Relaxed structures: P42/mnm CrO2(100) on Fm-3m TaN(100)

3 cells of CrO2(100) on 4 of TaN(100), with [010] along [001]; the film is strained by +0.4% and −0.4% in the plane and +0.0% along its normal. The learned potential PET-MAD placed the film on the substrate, for up to three pairs of terminations. DFT then relaxed up to 6 Å on each side of the interface, with the rest of the substrate held and the rest of the film rigid, and the same atoms of each slab alone.

The interface (18 Cr, 24 N, 36 O and 24 Ta atoms), relaxed in r2SCAN+rVV10:
102
Lattice="3.1032 3.1032 0 -6.2063 6.2063 0 0 0 40.32" pbc="T T F"
N -0.277 3.003 7.196
N 2.826 3.003 7.196
N -3.381 6.106 7.196
N -0.277 6.106 7.196
Ta 1.272 1.448 7.558
Ta -1.831 4.551 7.558
Ta 1.272 4.551 7.558
Ta -1.831 7.654 7.558
Ta -0.238 3.025 9.483
Ta 2.865 3.025 9.483
Ta -3.341 6.128 9.483
Ta -0.238 6.128 9.483
N 1.314 1.476 9.734
N -1.789 4.58 9.734
N 1.314 4.58 9.734
N -1.789 7.683 9.734
N -0.301 3.011 11.738
N 2.802 3.011 11.738
N -3.404 6.114 11.738
N -0.301 6.114 11.738
Ta 1.259 1.462 11.949
Ta -1.844 4.565 11.949
Ta 1.259 4.565 11.949
Ta -1.844 7.668 11.949
Ta -0.248 2.908 13.983
Ta 2.855 3.218 13.955
N -1.606 4.648 14.042
Ta -0.194 6.283 13.974
N 1.48 1.523 14.054
Ta -3.392 5.971 14.074
N -1.998 7.643 14.054
N 1.168 4.587 14.217
N -0.346 2.981 16.13
Ta 1.183 1.441 16.176
N 2.795 2.968 16.181
Ta -1.922 4.532 16.178
N -0.32 6.055 16.209
Ta -1.737 7.717 16.191
N -3.341 6.201 16.282
Ta 1.228 4.525 16.506
N -1.974 4.686 18.308
N -4.84 7.563 18.302
N -1.801 7.716 18.327
Ta 2.698 3.151 18.37
Ta -0.169 6.007 18.394
N -1.411 1.909 18.618
Ta -3.248 6.272 18.781
Ta 0.054 3.342 19.026
O 1.586 2.93 20.296
O -0.385 4.881 20.294
O -2.963 6.563 20.554
Cr -1.128 6.293 21.63
Cr -3.223 8.388 21.633
Cr 1.052 4.36 21.677
O -4.603 4.911 22.211
O -0.363 0.808 22.279
O -2.502 2.945 22.275
O 0.048 3.356 22.804
O -2.039 5.403 22.882
O -4.11 7.477 22.885
Cr 0.479 1.718 23.793
Cr -1.591 3.787 23.791
Cr -3.692 5.823 23.776
O -1.198 2.11 24.566
O -3.276 4.166 24.581
O -5.348 6.238 24.582
O 1.391 2.64 25.093
O -0.668 4.699 25.092
O -2.751 6.762 25.086
Cr 0.973 4.28 25.968
Cr -1.101 6.347 25.96
Cr -3.166 8.412 25.961
O -0.482 0.757 26.812
O -2.55 2.826 26.812
O -4.619 4.894 26.812
O 0.035 3.343 27.276
O -2.033 5.412 27.276
O -4.102 7.48 27.276
Cr 0.457 1.696 28.145
Cr -1.611 3.765 28.145
Cr -3.68 5.833 28.145
O -1.19 2.118 29.015
O -3.258 4.187 29.015
O -5.327 6.255 29.015
O 1.396 2.635 29.479
O -0.672 4.704 29.479
O -2.741 6.773 29.479
Cr 0.974 4.282 30.349
Cr -1.094 6.351 30.349
Cr -3.163 8.419 30.349
O -0.482 0.757 31.218
O -2.55 2.826 31.218
O -4.619 4.894 31.218
O 0.035 3.343 31.682
O -2.033 5.412 31.682
O -4.102 7.48 31.682
Cr 0.457 1.696 32.552
Cr -1.611 3.765 32.552
Cr -3.68 5.833 32.552
O -1.19 2.118 33.422
O -3.258 4.187 33.422
O -5.327 6.255 33.422

The strained slab of P42/mnm CrO2(100) alone (18 Cr and 36 O atoms), relaxed in r2SCAN+rVV10:
54
Lattice="3.1032 3.1032 0 -6.2063 6.2063 0 0 0 25.92" pbc="T T F"
O 1.744 2.923 6.583
O -0.325 4.997 6.582
O -2.398 7.064 6.583
Cr 1.086 4.339 7.513
Cr -0.981 6.406 7.512
Cr -3.058 8.469 7.506
O -0.205 0.976 8.225
O -2.275 3.045 8.23
O -4.344 5.114 8.224
O 0.257 3.507 8.821
O -1.813 5.576 8.821
O -3.882 7.644 8.823
Cr 0.628 1.81 9.683
Cr -1.438 3.881 9.686
Cr -3.51 5.947 9.682
O -1.026 2.226 10.497
O -3.093 4.293 10.497
O -5.165 6.361 10.494
O 1.56 2.741 11.019
O -0.508 4.812 11.02
O -2.579 6.879 11.018
Cr 1.141 4.391 11.878
Cr -0.929 6.461 11.878
Cr -2.998 8.528 11.877
O -0.31 0.873 12.728
O -2.378 2.942 12.728
O -4.447 5.01 12.728
O 0.207 3.459 13.192
O -1.861 5.527 13.192
O -3.93 7.596 13.192
Cr 0.63 1.812 14.062
Cr -1.439 3.881 14.062
Cr -3.508 5.949 14.062
O -1.017 2.234 14.931
O -3.086 4.303 14.931
O -5.155 6.371 14.931
O 1.569 2.751 15.395
O -0.5 4.82 15.395
O -2.569 6.888 15.395
Cr 1.147 4.398 16.265
Cr -0.922 6.467 16.265
Cr -2.991 8.535 16.265
O -0.31 0.873 17.134
O -2.378 2.942 17.134
O -4.447 5.01 17.134
O 0.207 3.459 17.598
O -1.861 5.527 17.598
O -3.93 7.596 17.598
Cr 0.63 1.812 18.468
Cr -1.439 3.881 18.468
Cr -3.508 5.949 18.468
O -1.017 2.234 19.338
O -3.086 4.303 19.338
O -5.155 6.371 19.338
